Relaxed structures from a DFT study of these cases:
- interstitial He in NiSi (Pnma)
- a neutral Ni vacancy in NiSi (Pnma)
- He trapped at a vacancy of Ni in NiSi (Pnma)
- a neutral Si vacancy in NiSi (Pnma)
- He trapped at a vacancy of Si in NiSi (Pnma)
- He migration by the interstitial mechanism in NiSi (Pnma); on the way He takes a site of Si and pushes that atom out

They can include metastable forms, forms that only their symmetry keeps from distorting, and reference structures, such as a clean host or a free molecule. Many lattices were held, and may come from another functional. Learned potentials proposed many of the starting structures, and made any amorphous part.

A supercell (1 He, 48 Ni and 48 Si atoms), relaxed in r2SCAN:
97
Lattice="0 0 -11.1441 0 -10.0322 -5.572 -10.2128 0 -5.572" pbc="T T T"
Ni -10.166 -9.196 -21.228
Si -9.299 -9.206 -19.032
Si -9.299 -5.857 -19.038
Ni -7.709 -7.528 -18.446
Ni -5.153 -7.537 -17.769
Si -6.764 -9.192 -17.176
Si -6.752 -5.861 -17.182
Si -3.464 -7.519 -16.267
Si -8.572 -0.833 -16.25
Si -8.579 -7.53 -16.245
Si -8.571 -4.186 -16.25
Ni -10.168 -9.212 -15.666
Ni -5.081 -9.166 -15.652
Ni -10.167 -5.854 -15.656
Ni -5.067 -5.869 -15.675
Ni -10.159 -2.51 -15.654
Ni -7.624 -9.197 -14.983
Ni -2.496 -9.131 -14.954
Ni -7.628 -5.854 -14.985
Ni -2.506 -5.858 -14.994
Ni -7.623 -2.506 -14.995
Si -6.035 -7.513 -14.387
Si -0.89 -7.504 -14.39
Si -6.037 -4.194 -14.424
Si -6.035 -0.818 -14.423
Si -4.264 -2.511 -13.604
Si -9.298 -9.195 -13.467
Si -4.193 -9.184 -13.457
Si -4.183 -5.87 -13.49
Si -9.298 -5.847 -13.459
Si -9.293 -2.51 -13.466
Ni -7.709 -7.523 -12.875
Ni -2.583 -7.518 -12.877
Ni -7.698 -4.174 -12.88
Ni -2.586 -4.204 -12.878
Ni -7.698 -0.844 -12.879
Ni -2.585 -0.814 -12.878
Ni -5.153 -7.509 -12.198
Ni -0.036 -7.526 -12.195
Ni -5.161 -4.259 -12.223
Ni -0.032 -4.187 -12.197
Ni -5.16 -0.759 -12.223
Si -6.751 -9.184 -11.611
Si -1.629 -9.197 -11.616
Si -6.766 -5.854 -11.604
Si -1.625 -5.856 -11.604
Si -6.689 -2.507 -11.624
He -3.791 -2.509 -11.634
Si -1.578 -2.506 -11.618
Si -8.579 -7.523 -10.674
Si -3.462 -7.533 -10.695
Si -8.564 -4.172 -10.685
Si -8.564 -0.85 -10.683
Si -3.461 -4.299 -10.613
Si -3.457 -0.721 -10.612
Ni -5.068 -9.18 -10.102
Ni -5.082 -5.889 -10.079
Ni -10.167 -5.837 -10.093
Ni -10.169 -2.51 -10.091
Ni -5.108 -2.509 -9.991
Ni -7.627 -9.193 -9.412
Ni -2.506 -9.189 -9.422
Ni -2.495 -5.915 -9.381
Ni -7.625 -5.85 -9.411
Ni -7.621 -2.51 -9.411
Ni -2.525 -2.508 -9.418
Si -6.036 -7.533 -8.812
Si -0.891 -7.54 -8.818
Si -6.028 -4.202 -8.809
Si -0.922 -4.178 -8.827
Si -6.028 -0.813 -8.808
Si -0.923 -0.834 -8.829
Si -4.181 -9.182 -7.915
Si -4.193 -5.868 -7.885
Si -9.296 -2.51 -7.892
Si -4.184 -2.51 -7.863
Ni -2.583 -7.532 -7.305
Ni -7.707 -4.194 -7.304
Ni -2.592 -4.189 -7.308
Ni -7.707 -0.825 -7.304
Ni -2.592 -0.829 -7.308
Ni -0.037 -7.523 -6.623
Ni -5.152 -4.194 -6.621
Ni -0.038 -4.171 -6.627
Ni -5.152 -0.821 -6.621
Ni -0.038 -0.844 -6.627
Si -6.765 -2.507 -6.066
Si -1.626 -9.189 -6.031
Si -1.629 -5.849 -6.045
Si -1.639 -2.506 -6.047
Si -3.469 -4.192 -5.111
Si -3.47 -0.828 -5.111
Ni -5.086 -2.509 -4.573
Ni -2.511 -2.507 -3.857
Si -0.918 -4.174 -3.251
Si -0.917 -0.838 -3.251
Ni -0.033 -0.826 -1.053

A supercell (1 He, 47 Ni and 48 Si atoms), relaxed in r2SCAN:
96
Lattice="0 0 -11.1441 0 -10.0322 -5.572 -10.2128 0 -5.572" pbc="T T T"
Ni -10.17 -9.139 -21.185
Si -9.3 -9.181 -19.016
Si -9.303 -5.822 -19.017
Ni -7.704 -7.51 -18.433
Ni -5.155 -7.516 -17.768
Si -6.74 -9.195 -17.191
Si -6.751 -5.841 -17.178
Si -3.47 -7.521 -16.256
Si -8.57 -4.172 -16.265
Si -8.581 -7.526 -16.231
Si -8.57 -0.839 -16.195
Ni -10.175 -9.203 -15.678
Ni -5.057 -9.206 -15.667
Ni -5.07 -5.859 -15.663
Ni -10.165 -5.825 -15.662
Ni -10.17 -2.572 -15.611
Ni -7.612 -9.203 -14.992
Ni -2.504 -9.192 -14.982
Ni -7.622 -5.85 -14.982
Ni -2.517 -5.857 -14.983
Ni -7.612 -2.532 -14.96
Si -6.02 -7.535 -14.398
Si -0.912 -7.501 -14.358
Si -6.02 -4.185 -14.387
Si -6.033 -0.835 -14.409
Si -9.286 -9.285 -13.48
Si -4.177 -9.196 -13.462
Si -4.207 -5.865 -13.47
Si -4.198 -2.52 -13.466
Si -9.303 -5.888 -13.445
Si -9.297 -2.528 -13.443
Ni -7.694 -7.532 -12.884
Ni -2.593 -7.506 -12.861
Ni -7.703 -4.199 -12.859
Ni -2.608 -4.223 -12.9
Ni -7.698 -0.836 -12.885
Ni -2.625 -0.837 -12.874
Ni -5.146 -7.53 -12.195
Ni -0.039 -7.505 -12.179
Ni -5.156 -4.188 -12.195
Ni -0.032 -4.079 -12.226
Ni -5.144 -0.834 -12.207
Si -6.749 -9.194 -11.595
Si -1.638 -9.194 -11.615
Si -6.75 -5.862 -11.604
Si -1.617 -5.83 -11.605
Si -1.685 -2.566 -11.614
Si -6.739 -2.506 -11.619
Si -8.573 -7.537 -10.691
Si -3.47 -7.522 -10.673
Si -8.578 -4.181 -10.658
Si -3.471 -4.185 -10.686
Si -8.572 -0.838 -10.698
Si -3.435 -0.838 -10.697
Ni -5.06 -9.197 -10.089
Ni -10.165 -5.877 -10.09
Ni -5.07 -5.849 -10.09
Ni -10.173 -2.506 -10.106
Ni -5.056 -2.499 -10.095
Ni -7.613 -9.171 -9.388
Ni -2.517 -9.192 -9.415
Ni -7.623 -5.855 -9.408
Ni -2.519 -5.845 -9.411
Ni -7.612 -2.498 -9.42
Ni -2.502 -2.514 -9.41
Si -0.888 -0.837 -8.86
Si -6.021 -7.517 -8.815
Si -0.913 -7.517 -8.847
Si -6.021 -4.165 -8.829
Si -0.912 -4.203 -8.784
Si -6.011 -0.834 -8.819
Si -4.196 -9.188 -7.895
Si -4.209 -5.843 -7.899
Si -4.177 -2.514 -7.892
Si -9.285 -2.422 -7.908
Ni -2.608 -7.48 -7.328
Ni -7.694 -4.173 -7.312
Ni -2.593 -4.202 -7.289
Ni -7.688 -0.836 -7.276
Ni -2.581 -0.839 -7.319
Ni -0.034 -7.625 -6.652
Ni -5.147 -4.173 -6.623
Ni -0.037 -4.199 -6.605
Ni -5.143 -0.837 -6.626
Ni -0.042 -0.837 -6.638
Si -1.687 -9.135 -6.04
Si -1.615 -5.872 -6.033
Si -6.75 -2.507 -6.023
Si -1.638 -2.51 -6.042
Si -3.471 -4.186 -5.101
Si -3.46 -0.838 -5.11
Ni -5.062 -2.51 -4.517
Ni -2.518 -2.513 -3.843
Si -0.913 -4.183 -3.273
Si -0.924 -0.836 -3.224
He -0.175 -0.838 -0.817

A supercell (1 He, 48 Ni and 47 Si atoms), relaxed in r2SCAN:
96
Lattice="0 0 -11.1441 0 -10.0322 -5.572 -10.2128 0 -5.572" pbc="T T T"
Ni -10.172 -9.181 -21.213
Si -9.289 -5.833 -19.065
Si -9.309 -9.18 -19.023
Ni -7.694 -7.522 -18.455
Ni -5.147 -7.534 -17.769
Si -6.753 -9.204 -17.177
Si -6.738 -5.838 -17.198
Si -8.544 -7.498 -16.275
Si -3.459 -7.528 -16.251
Si -8.577 -4.191 -16.247
Si -8.576 -0.839 -16.219
Ni -5.066 -9.205 -15.66
Ni -10.084 -9.067 -15.726
Ni -10.174 -5.896 -15.666
Ni -5.07 -5.864 -15.666
Ni -10.174 -2.528 -15.642
Ni -7.619 -9.199 -14.983
Ni -2.506 -9.196 -14.996
Ni -7.606 -5.847 -14.988
Ni -2.518 -5.829 -14.987
Ni -7.628 -2.519 -14.974
Si -6.03 -7.534 -14.4
Si -0.917 -7.498 -14.408
Si -6.008 -4.176 -14.397
Si -6.042 -0.834 -14.392
Si -9.348 -9.219 -13.482
Si -4.178 -9.21 -13.466
Si -9.291 -5.875 -13.489
Si -4.193 -5.854 -13.464
Si -4.187 -2.491 -13.467
Si -9.31 -2.522 -13.449
Ni -7.711 -7.552 -12.879
Ni -2.594 -7.528 -12.884
Ni -7.695 -4.184 -12.886
Ni -2.593 -4.166 -12.868
Ni -7.718 -0.837 -12.87
Ni -2.624 -0.835 -12.827
Ni -5.159 -7.532 -12.212
Ni -0.035 -7.471 -12.232
Ni -5.145 -4.172 -12.199
Ni -0.035 -4.215 -12.181
Ni -5.172 -0.838 -12.19
Si -1.589 -2.478 -11.653
Si -6.755 -9.207 -11.608
Si -1.621 -9.187 -11.568
Si -6.742 -5.861 -11.626
Si -1.651 -5.853 -11.611
Si -6.756 -2.499 -11.604
Si -8.579 -7.518 -10.677
Si -3.498 -7.506 -10.709
Si -8.546 -4.211 -10.706
Si -3.457 -4.181 -10.679
Si -3.468 -0.837 -10.685
Si -8.62 -0.839 -10.649
Ni -10.083 -2.638 -10.154
Ni -5.09 -9.201 -10.093
Ni -10.177 -5.814 -10.095
Ni -5.072 -5.84 -10.092
Ni -5.065 -2.507 -10.089
Ni -7.628 -9.183 -9.403
Ni -2.564 -9.075 -9.433
Ni -7.604 -5.857 -9.416
Ni -2.52 -5.878 -9.413
Ni -7.62 -2.507 -9.41
Ni -2.506 -2.508 -9.426
Si -0.907 -7.572 -8.808
Si -6.008 -7.526 -8.822
Si -6.032 -4.168 -8.823
Si -0.917 -4.209 -8.835
Si -6.025 -0.838 -8.806
Si -0.912 -0.837 -8.818
Si -4.192 -9.217 -7.896
Si -4.192 -5.855 -7.887
Si -9.354 -2.486 -7.909
Si -4.178 -2.495 -7.895
Ni -2.594 -7.545 -7.295
Ni -7.713 -4.151 -7.306
Ni -2.594 -4.173 -7.311
Ni -7.718 -0.836 -7.299
Ni -2.582 -0.839 -7.29
Ni -0.036 -4.229 -6.662
Ni -0.037 -7.495 -6.61
Ni -5.158 -4.168 -6.638
Ni -10.207 -0.835 -6.561
Ni -5.116 -0.834 -6.601
Ni -0.046 -0.832 -6.611
Si -1.593 -9.227 -6.074
Si -1.65 -5.853 -6.045
Si -6.754 -2.493 -6.034
Si -1.618 -2.514 -5.994
Si -3.497 -4.201 -5.138
Si -3.42 -0.836 -5.022
Ni -5.089 -2.499 -4.519
Ni -2.561 -2.632 -3.861
He -0.938 -0.833 -3.482
Si -0.905 -4.135 -3.236
